Relaxed structures from a DFT study of Cu substituting for Sc at the coincidence interface of Al3Sc(111) with O-terminated α-quartz SiO2(0001)

They can include metastable forms and reference structures, such as a clean host or a free molecule. Learned potentials proposed many of the starting structures, and made any amorphous part.

A periodic cell (Al81CuSc26), relaxed in r2SCAN:
108
Lattice="12.2598 0 0 0 12.2598 0 0 0 12.2598" pbc="T T T"
Al 1.954 1.984 0.002
Al 6.098 2.044 0.002
Al 10.243 1.98 0.003
Sc 4.054 4.083 0.002
Sc 8.142 4.083 0.002
Sc 12.227 4.11 0.002
Al 2.015 6.128 0.001
Al 6.097 6.127 0.005
Al 10.179 6.126 0.002
Sc 12.227 8.144 0.003
Sc 4.052 8.171 0.002
Sc 8.14 8.171 0.003
Al 6.097 10.21 0.001
Al 1.951 10.273 0.002
Al 10.241 10.271 0.004
Sc 4.08 12.257 0.002
Sc 8.115 12.256 0.003
Al 4.043 2.029 2.034
Al 8.154 2.029 2.035
Al 12.227 1.979 1.991
Al 1.999 4.071 2.035
Al 6.098 4.079 2.045
Al 10.195 4.069 2.035
Al 4.05 6.127 2.046
Al 8.143 6.126 2.046
Al 12.228 6.126 2.049
Al 1.998 8.184 2.035
Al 6.097 8.174 2.045
Al 10.195 8.183 2.035
Al 4.041 10.225 2.034
Al 8.152 10.225 2.035
Al 12.225 10.274 1.991
Al 1.947 12.257 1.988
Al 6.096 12.257 2.048
Al 10.248 12.256 1.989
Al 2 2.03 4.079
Al 6.097 2.041 4.085
Al 10.194 2.03 4.079
Sc 4.042 4.073 4.078
Sc 8.151 4.072 4.077
Sc 12.227 4.084 4.089
Al 2.011 6.126 4.085
Al 6.097 6.127 4.081
Al 10.182 6.127 4.085
Sc 4.042 8.181 4.077
Sc 8.151 8.181 4.077
Sc 12.227 8.169 4.089
Al 2 10.224 4.077
Al 6.097 10.213 4.085
Al 10.194 10.223 4.079
Sc 4.055 12.257 4.087
Sc 8.141 12.257 4.088
Sc 12.226 12.256 4.112
Al 4.055 2.042 6.13
Al 8.14 2.041 6.129
Al 12.227 2.044 6.129
Al 2.012 4.083 6.13
Al 6.098 4.077 6.13
Al 10.182 4.082 6.129
Al 4.049 6.128 6.13
Al 8.146 6.127 6.129
Al 12.227 6.127 6.128
Al 2.011 8.171 6.13
Al 6.097 8.176 6.129
Al 10.182 8.171 6.129
Al 4.055 10.213 6.13
Al 8.14 10.212 6.129
Al 12.227 10.21 6.129
Al 2.014 12.257 6.129
Al 6.097 12.257 6.128
Al 10.181 12.257 6.129
Al 2.004 2.034 8.179
Al 6.098 2.042 8.174
Al 10.191 2.034 8.181
Sc 4.046 4.075 8.185
Sc 8.15 4.075 8.185
Sc 12.227 4.087 8.17
Al 2.012 6.127 8.175
Al 6.097 6.127 8.179
Al 10.182 6.128 8.175
Sc 4.045 8.179 8.184
Sc 8.149 8.179 8.184
Sc 12.227 8.168 8.17
Al 2.004 10.22 8.178
Al 6.098 10.212 8.174
Al 10.19 10.22 8.179
Sc 4.056 12.257 8.17
Sc 8.138 12.257 8.172
Sc 12.228 12.258 8.154
Al 2.003 -0.001 10.235
Al 4.044 2.033 10.227
Al 8.152 2.033 10.229
Al 12.228 2.033 10.235
Al 2.003 4.072 10.228
Al 6.097 4.085 10.219
Al 10.192 4.072 10.228
Al 4.056 6.127 10.219
Al 8.14 6.127 10.219
Al 12.226 6.127 10.213
Al 2.002 8.182 10.228
Al 6.096 8.17 10.219
Al 10.191 8.181 10.228
Al 4.042 10.221 10.227
Al 8.15 10.222 10.228
Al 12.227 10.22 10.235
Al 6.098 12.257 10.214
Al 10.194 12.257 10.238
Cu 12.236 12.256 11.81

A periodic cell (Al60CuO48Sc19Si20), relaxed in r2SCAN with the first 24 atoms held:
148
Lattice="8.6688 5.0049 0 -8.6688 5.0049 0 -0.9895 0.6145 26.0755" pbc="T T T"
Si -1.861 3.516 21.544
Si -6.321 6.066 21.567
Si 2.376 6.011 21.687
Si -1.43 8.113 21.749
O 2.099 2.583 21.96
O -2.145 4.993 22.058
O 1.904 7.372 22.425
O -1.345 9.436 22.685
O -1.459 2.54 22.798
O 2.559 5.065 23.048
O -6.461 5.19 22.994
O -0.917 7.055 22.97
Al 2.22 3.282 23.623
Al -2.137 5.674 23.707
Al 2.312 8.431 23.849
Sc 6.624 5.895 24.072
Al -0.446 3.307 24.202
Sc 0.767 5.935 24.161
Al -0.732 8.459 24.285
Al -3.807 3.241 24.42
Al 3.835 5.717 24.376
Sc -4.898 5.806 24.434
Al -7.719 5.936 24.428
Al -3.647 8.241 24.405
Sc -1.051 3.623 0.387
Al 3.346 6.056 0.422
Sc 1.842 8.514 0.436
Al 0.368 1.092 0.505
Al 1.869 3.618 0.486
Al 0.393 6.069 0.495
Al -1.085 8.598 0.473
Sc 4.709 3.531 0.649
Al -3.934 3.577 0.644
Al -5.39 6.045 0.573
Al -2.507 6.098 0.611
Al 6.209 6.05 0.571
Al 0.402 4.419 2.849
Al -1.021 1.931 2.858
Sc 1.862 1.929 2.872
Al -5.379 4.41 2.889
Al -2.459 4.399 2.9
Al 3.284 4.428 2.883
Al 6.201 4.424 2.92
Al -3.916 6.9 2.926
Sc -1.025 6.937 2.87
Al 1.857 6.918 2.854
Sc 4.746 6.903 2.919
Al 0.417 9.436 2.854
Al 0.418 2.773 5.239
Al 3.315 2.766 5.241
Al -6.796 5.276 5.219
Al -1.014 5.263 5.246
Sc 1.872 5.272 5.209
Sc 7.661 5.276 5.23
Al 0.433 7.771 5.214
Al 3.328 7.768 5.249
Al -2.447 2.771 5.281
Sc -3.898 5.259 5.252
Al 4.773 5.269 5.263
Al -2.445 7.759 5.253
Sc 1.872 8.638 7.536
Al 0.405 1.109 7.61
Al 1.901 3.636 7.591
Sc 4.785 3.571 7.589
Al -5.325 6.081 7.59
Al -2.463 6.07 7.633
Al 0.457 6.128 7.594
Al 3.381 6.144 7.586
Al -1.012 8.62 7.585
Al -3.874 3.586 7.697
Sc -0.962 3.641 7.65
Al 6.195 6.13 7.683
Al 3.463 4.556 9.849
Al 2.003 7.026 9.833
Sc 1.904 1.975 9.886
Al -5.338 4.369 9.93
Sc -0.99 6.925 9.941
Al 0.413 9.445 9.927
Al -1.063 1.922 9.996
Al 6.268 4.506 9.983
Al -3.898 6.846 9.954
Al 0.475 4.478 10.097
Al -2.484 4.293 10.196
Cu 2.191 5.501 11.663
Al -7.081 5.402 12.074
Al -2.546 7.638 12.134
Al 4.771 5.015 12.194
Sc -4.287 4.889 12.513
Al 2.382 7.828 12.49
Al 2.117 3.175 12.573
Al -0.036 6.508 12.684
Sc -1.047 1.869 12.859
O -8.553 5.282 13.347
O 0.487 3.205 13.398
O 5.625 6.199 13.441
O -3.428 6.583 13.358
O -4.814 3.079 13.571
O 0.972 7.826 13.745
O 3.11 3.061 14.041
O -0.681 5.519 13.986
Si 4.55 6.912 14.468
Si 0.335 9.138 14.497
Si 0.029 4.237 14.582
Si -4.393 7.13 14.557
O 3.512 5.797 15.001
O -4.995 5.713 15.125
O -1.066 8.664 15.129
O -1.053 3.178 15.227
O 1.16 4.664 15.645
O -7.432 4.822 15.653
O -3.495 7.814 15.697
O -3.446 2.563 15.778
Si 2.504 5.365 16.196
Si -6.061 5.392 16.305
Si -2.096 8.283 16.315
Si -2.096 3.106 16.469
O 2.155 6.737 16.997
O -2.268 4.577 17.083
O -5.461 4.205 17.205
O 3.183 4.297 17.201
O 6.269 4.62 17.151
O -6.26 6.728 17.202
O -1.502 7.117 17.261
O -1.542 2.07 17.572
Si 2.792 7.857 17.972
Si 2.799 3.018 18.116
Si -1.695 5.73 18.07
Si 6.969 5.598 18.219
O -0.252 5.299 18.637
O 4.141 7.281 18.641
O -0.255 9.983 18.571
O 1.518 3.395 19.017
O -4.603 7.719 19.076
O 1.712 8.239 19.104
O -2.764 5.884 19.265
O 6.033 5.696 19.54
Si 0.595 9.222 19.717
Si 0.472 4.371 19.754
Si 4.863 6.731 19.973
Si -3.764 6.807 20.13
O -0.634 3.464 20.481
O -0.381 8.238 20.544
O -7.394 5.388 20.581
O -3.182 2.931 20.813
O 1.196 5.379 20.801
O 3.758 5.984 20.882
O -4.819 5.888 20.956
O -2.876 7.744 21.127

A periodic cell (Al60CuO48Sc19Si20), relaxed in r2SCAN with the first 24 atoms held:
148
Lattice="8.6688 5.0049 0 -8.6688 5.0049 0 -0.9895 0.6145 26.0755" pbc="T T T"
Si -1.861 3.516 21.544
Si -6.321 6.066 21.567
Si 2.376 6.011 21.687
Si -1.43 8.113 21.749
O 2.099 2.583 21.96
O -2.145 4.993 22.058
O 1.904 7.372 22.425
O -1.345 9.436 22.685
O -1.459 2.54 22.798
O 2.559 5.065 23.048
O -6.461 5.19 22.994
O -0.917 7.055 22.97
Al 2.22 3.282 23.623
Al -2.137 5.674 23.707
Al 2.312 8.431 23.849
Sc 6.624 5.895 24.072
Al -0.446 3.307 24.202
Sc 0.767 5.935 24.161
Al -0.732 8.459 24.285
Al -3.807 3.241 24.42
Al 3.835 5.717 24.376
Sc -4.898 5.806 24.434
Al -7.719 5.936 24.428
Al -3.647 8.241 24.405
Sc -1.063 3.594 0.397
Al 3.334 6.026 0.428
Sc 1.831 8.483 0.442
Al 0.357 1.061 0.51
Al 1.853 3.588 0.496
Al 0.378 6.038 0.501
Al -1.099 8.567 0.479
Al -3.949 3.545 0.642
Al -5.4 6.01 0.582
Al 6.194 6.02 0.572
Al -2.518 6.069 0.616
Sc 4.69 3.501 0.653
Al -1.044 1.872 2.865
Sc 1.839 1.868 2.877
Al -5.403 4.349 2.903
Al -2.483 4.342 2.902
Al 0.384 4.363 2.865
Al 3.262 4.371 2.902
Al 6.171 4.367 2.93
Sc 4.72 6.845 2.909
Al -3.94 6.85 2.938
Sc -1.046 6.881 2.879
Al 1.836 6.859 2.871
Al 0.396 9.376 2.866
Al 0.4 2.694 5.247
Al -6.828 5.187 5.238
Al -1.039 5.185 5.247
Sc 7.628 5.197 5.236
Al 0.411 7.693 5.228
Al -2.478 2.688 5.263
Al 3.288 2.689 5.255
Sc -3.932 5.173 5.269
Sc 1.856 5.197 5.258
Al 4.743 5.195 5.286
Al -2.488 7.684 5.26
Al 3.304 7.679 5.272
Al 0.358 1.007 7.607
Sc -1.031 3.526 7.631
Al 1.847 3.537 7.615
Al -5.379 5.991 7.579
Al -2.518 5.974 7.62
Al 0.417 5.996 7.585
Al 6.186 6.026 7.643
Al -1.044 8.526 7.558
Sc 1.844 8.489 7.612
Al -3.923 3.496 7.663
Sc 4.732 3.492 7.654
Al 3.319 6.012 7.67
Sc -0.997 6.833 9.843
Sc 1.892 1.871 9.858
Al -5.426 4.31 9.946
Al 6.188 4.367 9.931
Al 0.407 9.371 9.893
Al -3.948 6.765 9.969
Al -0.993 1.811 10.115
Al 0.437 4.342 10.069
Sc 4.743 6.861 10.083
Al -2.42 4.291 10.152
Al 3.315 4.352 10.176
Al 1.851 6.74 10.169
Cu -1.091 9.042 11.857
Al -7.233 5.45 12.125
Al -2.4 7.096 12.1
Al 2.363 2.965 12.429
Al 5.032 4.501 12.468
Sc -4.247 4.77 12.451
Al 0.147 6.551 12.479
Al 2.414 7.97 12.459
O -8.618 5.054 13.253
O -4.72 2.966 13.443
O 3.921 3.294 13.481
O 5.427 5.805 13.542
O -3.197 6.249 13.495
O -0.284 5.29 13.56
O 1.095 7.726 13.748
O 1.329 3.232 13.777
Si 4.564 6.798 14.439
Si 0.302 4.174 14.54
Si -4.171 7.125 14.472
Si 0.358 9.038 14.473
O -5.243 6.016 14.962
O 3.342 5.927 15.051
O -0.879 3.25 15.161
O -0.972 8.456 15.159
O -3.333 2.562 15.633
O -7.47 4.841 15.602
O -3.431 7.75 15.729
O 1.008 4.915 15.816
Si -6.146 5.526 16.233
Si -1.979 3.132 16.316
Si 2.41 5.511 16.301
Si -2.031 8.254 16.353
O -2.23 4.588 16.988
O -5.435 4.344 17.075
O 6.32 4.651 17.066
O 2.141 6.875 17.126
O 3.142 4.381 17.221
O -6.341 6.815 17.188
O -1.507 7.135 17.377
O -1.495 2.106 17.477
Si 2.835 8.055 17.967
Si 2.791 3.074 18.117
Si -1.704 5.682 18.06
Si 6.965 5.66 18.146
O 4.188 7.496 18.634
O -0.287 10.034 18.581
O -0.27 5.274 18.665
O -4.582 7.708 19.022
O 1.554 3.423 19.082
O 1.788 8.462 19.117
O -2.806 5.798 19.24
O 5.977 5.759 19.431
Si 0.569 9.302 19.734
Si 0.465 4.37 19.784
Si 4.839 6.797 19.929
Si -3.763 6.783 20.088
O -0.64 3.44 20.484
O -7.48 5.469 20.637
O -0.363 8.263 20.551
O 3.705 6.018 20.791
O -3.196 2.914 20.868
O 1.154 5.38 20.855
O -4.839 5.886 20.921
O -2.856 7.712 21.089

A periodic cell (Al60CuO48Sc19Si20), relaxed in r2SCAN with the first 24 atoms held:
148
Lattice="8.6688 5.0049 0 -8.6688 5.0049 0 -0.9895 0.6145 26.0755" pbc="T T T"
Si -1.861 3.516 21.544
Si -6.321 6.066 21.567
Si 2.376 6.011 21.687
Si -1.43 8.113 21.749
O 2.099 2.583 21.96
O -2.145 4.993 22.058
O 1.904 7.372 22.425
O -1.345 9.436 22.685
O -1.459 2.54 22.798
O 2.559 5.065 23.048
O -6.461 5.19 22.994
O -0.917 7.055 22.97
Al 2.22 3.282 23.623
Al -2.137 5.674 23.707
Al 2.312 8.431 23.849
Sc 6.624 5.895 24.072
Al -0.446 3.307 24.202
Sc 0.767 5.935 24.161
Al -0.732 8.459 24.285
Al -3.807 3.241 24.42
Al 3.835 5.717 24.376
Sc -4.898 5.806 24.434
Al -7.719 5.936 24.428
Al -3.647 8.241 24.405
Sc -1.078 3.595 0.407
Al 3.319 6.026 0.438
Sc 1.817 8.486 0.448
Al 0.349 1.066 0.528
Al 1.837 3.588 0.518
Al 0.364 6.04 0.507
Al -1.11 8.572 0.488
Al -3.963 3.546 0.649
Al -5.418 6.015 0.599
Al 6.18 6.024 0.585
Al -2.536 6.072 0.63
Sc 4.677 3.505 0.665
Al -1.067 1.88 2.887
Sc 1.816 1.876 2.937
Al -5.43 4.355 2.919
Al -2.508 4.35 2.921
Al 0.357 4.37 2.886
Al 3.233 4.377 2.925
Sc 4.694 6.847 2.93
Sc -1.07 6.889 2.898
Al 1.811 6.863 2.882
Al 0.372 9.385 2.888
Al 6.148 4.374 2.954
Al -3.966 6.856 2.964
Al 0.369 7.707 5.249
Al -2.511 2.701 5.282
Al 0.369 2.707 5.312
Al 3.253 2.7 5.33
Al -6.86 5.203 5.286
Sc -3.971 5.181 5.291
Al -1.082 5.206 5.28
Sc 1.809 5.207 5.291
Al 4.702 5.196 5.317
Sc 7.597 5.213 5.271
Al -2.53 7.696 5.299
Al 3.266 7.686 5.285
Al 0.349 6.017 7.647
Al -1.068 8.541 7.596
Sc 1.813 8.47 7.6
Al 0.391 1.033 7.701
Al -3.982 3.512 7.669
Al 1.801 3.504 7.74
Sc 4.715 3.543 7.716
Sc -1.115 3.568 7.653
Al -5.474 6.033 7.692
Al -2.608 6.012 7.666
Al 3.243 5.997 7.708
Al 6.148 6.052 7.661
Al -5.475 4.383 9.923
Sc -1.145 6.869 9.914
Al 0.407 9.383 9.918
Al -1.021 1.878 10.018
Al 6.333 4.486 9.979
Sc 4.679 6.887 10.048
Cu 1.472 2.309 10.077
Al 0.326 4.466 10.088
Al -4.185 6.8 10.052
Al 1.748 6.797 10.129
Al -2.437 4.288 10.248
Al 3.173 4.364 10.219
Al -7.022 5.586 11.905
Al -2.624 7.627 12.117
Al 5.027 4.956 12.225
Al 2.401 8.081 12.321
Al 2.348 3.026 12.467
Sc -4.191 4.948 12.471
Al -0.104 6.8 12.503
Sc -1.033 2.05 12.886
O 0.694 3.345 13.245
O -8.574 5.432 13.272
O -3.33 6.553 13.43
O -4.833 3.114 13.483
O 5.687 6.243 13.487
O 1.007 8 13.569
O -0.389 5.673 13.801
O 3.235 3.14 14.007
Si 0.183 4.346 14.428
Si 4.559 6.993 14.418
Si 0.347 9.271 14.393
Si -4.323 7.163 14.576
O -1.026 3.331 14.988
O 3.507 5.887 14.952
O -4.976 5.777 15.144
O -1.007 8.686 15.05
O 1.207 4.686 15.621
O -7.434 4.932 15.572
O -3.412 2.71 15.686
O -3.433 7.846 15.72
Si 2.535 5.423 16.175
Si -2.015 3.225 16.309
Si -6.08 5.474 16.284
Si -2.021 8.355 16.272
O -2.145 4.689 16.95
O 6.343 4.731 17.039
O 2.158 6.79 16.965
O -5.519 4.276 17.188
O 3.218 4.365 17.189
O -6.278 6.812 17.177
O -1.425 7.225 17.266
O -1.454 2.165 17.396
Si -1.662 5.811 18.025
Si 2.753 7.924 17.953
Si 2.803 3.086 18.103
Si 7.005 5.722 18.119
O 4.105 7.385 18.636
O -0.25 10.088 18.556
O -0.255 5.363 18.658
O 1.518 3.466 18.994
O -4.612 7.767 19.072
O 1.649 8.275 19.064
O -2.794 5.918 19.172
O 6.028 5.82 19.408
Si 0.559 9.274 19.698
Si 0.456 4.404 19.755
Si 4.838 6.785 19.939
Si -3.771 6.821 20.097
O -0.651 3.473 20.455
O -0.416 8.284 20.517
O -7.407 5.403 20.587
O -3.198 2.94 20.832
O 1.173 5.384 20.829
O 3.74 5.996 20.833
O -4.829 5.895 20.917
O -2.87 7.725 21.113

A periodic cell (Al60CuO48Sc19Si20), relaxed in r2SCAN with the first 24 atoms held:
148
Lattice="8.6688 5.0049 0 -8.6688 5.0049 0 -0.9895 0.6145 26.0755" pbc="T T T"
Si -1.861 3.516 21.544
Si -6.321 6.066 21.567
Si 2.376 6.011 21.687
Si -1.43 8.113 21.749
O 2.099 2.583 21.96
O -2.145 4.993 22.058
O 1.904 7.372 22.425
O -1.345 9.436 22.685
O -1.459 2.54 22.798
O 2.559 5.065 23.048
O -6.461 5.19 22.994
O -0.917 7.055 22.97
Al 2.22 3.282 23.623
Al -2.137 5.674 23.707
Al 2.312 8.431 23.849
Sc 6.624 5.895 24.072
Al -0.446 3.307 24.202
Sc 0.767 5.935 24.161
Al -0.732 8.459 24.285
Al -3.807 3.241 24.42
Al 3.835 5.717 24.376
Sc -4.898 5.806 24.434
Al -7.719 5.936 24.428
Al -3.647 8.241 24.405
Sc -1.083 3.604 0.397
Al 3.313 6.036 0.429
Sc 1.811 8.493 0.446
Al 0.338 1.072 0.513
Al 1.829 3.601 0.504
Al 0.357 6.049 0.507
Al -1.119 8.577 0.482
Al -3.97 3.551 0.642
Al -5.42 6.018 0.589
Al 6.174 6.03 0.577
Al -2.545 6.076 0.631
Sc 4.665 3.51 0.651
Al -1.081 1.896 2.864
Sc 1.801 1.889 2.89
Al -5.44 4.367 2.907
Al -2.521 4.363 2.913
Al 0.343 4.384 2.874
Al 3.215 4.394 2.901
Al 6.135 4.386 2.932
Al -3.98 6.866 2.946
Sc -1.085 6.9 2.906
Al 1.797 6.881 2.881
Sc 4.68 6.864 2.916
Al 0.358 9.396 2.876
Al -6.88 5.216 5.246
Sc 7.573 5.232 5.236
Al -2.533 2.72 5.271
Al 0.343 2.725 5.269
Al 3.227 2.713 5.263
Sc -3.979 5.207 5.285
Al -1.091 5.221 5.299
Sc 1.789 5.228 5.271
Al 4.679 5.219 5.277
Al -2.537 7.714 5.289
Al 0.356 7.725 5.255
Al 3.246 7.707 5.277
Al 0.311 0.992 7.624
Al 1.742 3.59 7.647
Sc 4.596 3.556 7.619
Al -5.423 6.036 7.604
Al 6.091 6.017 7.627
Al -1.099 8.507 7.597
Sc 1.819 8.544 7.601
Sc -1.118 3.495 7.651
Al -3.979 3.551 7.669
Al 3.198 6.048 7.688
Al -2.515 6.065 7.723
Al 0.275 6.078 7.733
Al 6.242 4.227 9.813
Sc 1.8 1.905 9.881
Al 0.275 9.236 9.95
Al -5.48 4.354 9.956
Al -3.911 6.829 9.958
Sc 4.655 6.89 10.017
Al -1.115 1.759 10.059
Al 0.338 4.366 10.07
Al -2.478 4.302 10.199
Al 3.217 4.415 10.212
Al 1.628 6.802 10.169
Cu -1.101 6.403 10.264
Al 5.318 5.017 12.143
Al -7.132 5.366 12.054
Al -2.426 7.594 12.092
Al 2.27 2.957 12.439
Sc -4.266 4.888 12.448
Al 2.413 7.974 12.409
Al -0.049 6.814 12.553
Sc -0.903 2.006 12.899
O 0.724 3.308 13.331
O -3.341 6.523 13.312
O -8.52 5.337 13.395
O -4.745 3.003 13.459
O 5.839 6.197 13.532
O 1.068 7.889 13.744
O -0.408 5.609 13.771
O 3.294 3.128 13.869
Si 4.656 6.916 14.421
Si 0.199 4.341 14.476
Si -4.287 7.153 14.482
Si 0.406 9.179 14.524
O 3.605 5.812 14.958
O -0.975 3.317 15.068
O -4.964 5.789 15.095
O -0.955 8.66 15.187
O 1.249 4.735 15.626
O -3.418 7.848 15.636
O -3.376 2.672 15.697
O -7.366 4.877 15.672
Si 2.593 5.444 16.177
Si -6.003 5.482 16.3
Si -2.054 8.334 16.316
Si -1.998 3.191 16.35
O 2.239 6.847 16.913
O -2.167 4.647 16.998
O 6.279 4.697 17.095
O -5.4 4.321 17.233
O 3.233 4.394 17.228
O -6.225 6.836 17.158
O -1.508 7.194 17.32
O -1.454 2.124 17.436
Si 2.815 7.953 17.946
Si 2.827 3.096 18.114
Si -1.682 5.771 18.065
Si 6.991 5.683 18.151
O 4.138 7.365 18.643
O -0.26 10.041 18.556
O -0.248 5.347 18.658
O 1.532 3.45 19.004
O 1.681 8.283 19.039
O -4.59 7.753 19.078
O -2.794 5.864 19.229
O 6.044 5.797 19.461
Si 0.576 9.253 19.696
Si 0.465 4.391 19.757
Si 4.85 6.773 19.958
Si -3.765 6.806 20.115
O -0.648 3.467 20.457
O -0.39 8.264 20.531
O -7.397 5.397 20.578
O -3.201 2.94 20.844
O 1.177 5.38 20.828
O 3.742 5.99 20.841
O -4.825 5.893 20.939
O -2.866 7.729 21.114

A periodic cell (Al60CuO48Sc19Si20), relaxed in r2SCAN with the first 24 atoms held:
148
Lattice="8.6688 5.0049 0 -8.6688 5.0049 0 -0.9895 0.6145 26.0755" pbc="T T T"
Si -1.861 3.516 21.544
Si -6.321 6.066 21.567
Si 2.376 6.011 21.687
Si -1.43 8.113 21.749
O 2.099 2.583 21.96
O -2.145 4.993 22.058
O 1.904 7.372 22.425
O -1.345 9.436 22.685
O -1.459 2.54 22.798
O 2.559 5.065 23.048
O -6.461 5.19 22.994
O -0.917 7.055 22.97
Al 2.22 3.282 23.623
Al -2.137 5.674 23.707
Al 2.312 8.431 23.849
Sc 6.624 5.895 24.072
Al -0.446 3.307 24.202
Sc 0.767 5.935 24.161
Al -0.732 8.459 24.285
Al -3.807 3.241 24.42
Al 3.835 5.717 24.376
Sc -4.898 5.806 24.434
Al -7.719 5.936 24.428
Al -3.647 8.241 24.405
Sc -1.059 3.624 0.388
Al 3.339 6.056 0.423
Sc 1.836 8.512 0.442
Al 0.362 1.093 0.508
Al 1.86 3.619 0.492
Al 0.383 6.068 0.497
Al -1.093 8.598 0.475
Al -3.942 3.575 0.643
Al -5.398 6.046 0.574
Al 6.2 6.049 0.571
Al -2.517 6.097 0.615
Sc 4.698 3.534 0.655
Al -1.036 1.928 2.858
Sc 1.848 1.923 2.876
Al -5.396 4.403 2.898
Al -2.473 4.395 2.898
Al 0.388 4.417 2.861
Al 3.264 4.428 2.895
Al 6.181 4.421 2.931
Al -3.932 6.899 2.933
Sc -1.039 6.938 2.87
Al 1.843 6.913 2.868
Sc 4.726 6.897 2.906
Al 0.403 9.431 2.864
Al -2.463 2.767 5.248
Al 0.409 2.775 5.233
Al 3.3 2.77 5.249
Al -6.817 5.267 5.233
Al -1.029 5.27 5.242
Sc 7.635 5.276 5.243
Al 0.417 7.772 5.221
Sc -3.919 5.245 5.26
Sc 1.86 5.282 5.257
Al 4.747 5.275 5.279
Al -2.479 7.759 5.255
Al 3.311 7.759 5.265
Al 0.387 1.087 7.587
Sc -1.01 3.605 7.61
Al 1.852 3.643 7.589
Sc 4.726 3.617 7.638
Al -5.354 6.095 7.561
Al -2.495 6.072 7.613
Al 0.42 6.103 7.614
Al 6.192 6.113 7.643
Al -1.035 8.595 7.556
Sc 1.871 8.598 7.596
Al -3.894 3.594 7.66
Al 3.306 6.113 7.684
Sc 1.878 1.997 9.838
Al -5.348 4.421 9.923
Al 6.318 4.478 9.929
Al -3.908 6.895 9.89
Sc -1.02 6.934 9.902
Al 0.39 9.403 9.853
Al -1.005 1.964 10.056
Al 0.425 4.482 10.05
Sc 4.775 6.941 10.052
Al -2.428 4.436 10.198
Al 3.277 4.499 10.23
Al 1.845 6.944 10.221
Cu -5.074 5.82 11.857
Al -7.472 5.564 11.982
Al -2.601 7.449 12.133
Al 5.169 4.89 12.274
Al 2.175 3.068 12.453
Al 2.6 8.373 12.472
Al -0.016 6.893 12.561
Sc -1.15 2.159 12.957
O -3.578 6.402 13.218
O 0.575 3.429 13.267
O -8.701 5.492 13.387
O 5.686 6.192 13.52
O 1.027 8.128 13.575
O -4.897 2.965 13.665
O 3.102 3.022 13.947
O -0.327 5.793 13.893
Si 0.124 4.406 14.493
Si 4.527 6.868 14.502
Si -4.401 7.056 14.455
Si 0.319 9.306 14.478
O -1.12 3.394 15.003
O 3.54 5.688 15.01
O -0.99 8.657 15.117
O -4.987 5.789 15.268
O -3.43 7.854 15.476
O -7.469 4.99 15.631
O 1.169 4.612 15.696
O -3.413 2.519 15.79
Si 2.534 5.312 16.221
Si -2.101 8.291 16.234
Si -2.046 3.133 16.358
Si -6.092 5.447 16.361
O 2.175 6.689 17.004
O -2.22 4.553 17.073
O 6.274 4.628 17.081
O -5.549 4.187 17.187
O 3.22 4.248 17.217
O -1.571 7.115 17.21
O -6.322 6.712 17.342
O -1.389 2.05 17.369
Si 2.761 7.845 17.971
Si 7.005 5.628 18.113
Si -1.717 5.744 18.051
Si 2.785 3.024 18.179
O -0.25 9.982 18.538
O 4.129 7.334 18.643
O -0.274 5.37 18.661
O 1.511 3.474 19.043
O -4.624 7.742 19.146
O 1.675 8.206 19.103
O -2.804 5.88 19.234
O 6.058 5.788 19.425
Si 0.584 9.229 19.701
Si 0.442 4.423 19.765
Si 4.86 6.749 19.949
Si -3.769 6.796 20.147
O -0.657 3.48 20.458
O -0.401 8.261 20.535
O -7.386 5.388 20.565
O -3.192 2.916 20.841
O 1.157 5.403 20.841
O 3.747 5.975 20.845
O -4.813 5.871 20.978
O -2.873 7.725 21.14
